Relaxed structures: AlN/Al0.375Ga0.625N on GaN(0001)

Each layer is strained to the substrate's lattice, and an alloy is one quasirandom cell.

A superlattice of the two layers (Al32Ga16N48), relaxed in r2SCAN:
96
Lattice="6.364 0 0 -3.182 5.5114 0 0 0 29.9338" pbc="T T T"
N 1.586 4.591 0.607
N 0 1.84 0.67
N 3.181 1.836 0.673
N -1.587 4.592 0.665
Al 1.591 0.918 1.209
Al 4.773 0.911 1.197
Al 0.005 3.678 1.203
Al 3.176 3.678 1.194
N 1.59 0.918 3.099
N 4.773 0.914 3.092
N 0.003 3.676 3.096
N 3.179 3.677 3.09
Al -0.001 1.837 3.648
Al 3.183 1.838 3.645
Al -1.592 4.592 3.648
Al 1.591 4.593 3.654
N -0.001 1.837 5.541
N 3.183 1.837 5.539
N -1.592 4.592 5.541
N 1.591 4.593 5.545
Al 1.591 0.918 6.094
Al 4.772 0.919 6.097
Al -0.001 3.674 6.097
Al 3.182 3.673 6.097
N 1.591 0.918 7.987
N 4.772 0.919 7.989
N -0.001 3.673 7.989
N 3.182 3.673 7.989
Al 0 1.836 8.543
Al 3.181 1.836 8.545
Al -1.591 4.593 8.542
Al 1.591 4.592 8.541
N 0 1.836 10.434
N 3.181 1.836 10.438
N -1.592 4.593 10.433
N 1.591 4.592 10.433
Al 1.589 0.917 10.991
Al 4.774 0.917 10.989
Al 0 3.673 10.984
Al 3.182 3.675 10.988
N 1.589 0.916 12.885
N 4.775 0.916 12.881
N -0.001 3.673 12.873
N 3.182 3.676 12.881
Al -0.002 1.841 13.437
Al 3.183 1.837 13.426
Al -1.588 4.588 13.436
Al 1.587 4.59 13.432
N 3.185 1.838 15.313
N -0.003 1.879 15.334
N -1.556 4.568 15.335
N 1.555 4.571 15.327
Ga 1.591 0.917 15.928
Ga 4.773 0.914 15.94
Al 0.003 3.675 15.94
Ga 3.179 3.675 15.942
N 1.594 0.919 17.881
N 4.771 0.878 17.903
N 0.036 3.695 17.854
N 3.147 3.692 17.908
Ga -0.001 1.841 18.483
Ga 3.183 1.836 18.505
Ga -1.586 4.591 18.487
Al 1.587 4.592 18.486
N 0.001 1.798 20.442
N 1.623 4.614 20.393
N 3.182 1.835 20.48
N -1.622 4.614 20.451
Al 1.588 0.92 21.017
Al 4.777 0.914 21.005
Ga 0.005 3.674 21.008
Al 3.177 3.679 20.995
N 1.553 0.938 22.92
N 4.812 0.935 22.909
N 3.179 3.681 22.89
N 0.002 3.636 22.961
Al -0.002 1.835 23.531
Ga 3.185 1.839 23.509
Ga -1.594 4.594 23.535
Ga 1.593 4.597 23.537
N -0.004 1.878 25.442
N 3.186 1.84 25.47
N -1.559 4.572 25.501
N 1.559 4.576 25.496
Ga 1.585 0.924 26.069
Ga 4.78 0.921 26.085
Al 0.003 3.67 26.075
Ga 3.179 3.677 26.094
N 1.589 0.921 28.026
N 0.037 3.692 27.988
N 4.776 0.88 28.051
N 3.148 3.695 28.057
Ga 0 1.846 28.639
Ga 3.183 1.837 28.644
Ga -1.582 4.589 28.631
Al 1.585 4.59 28.629
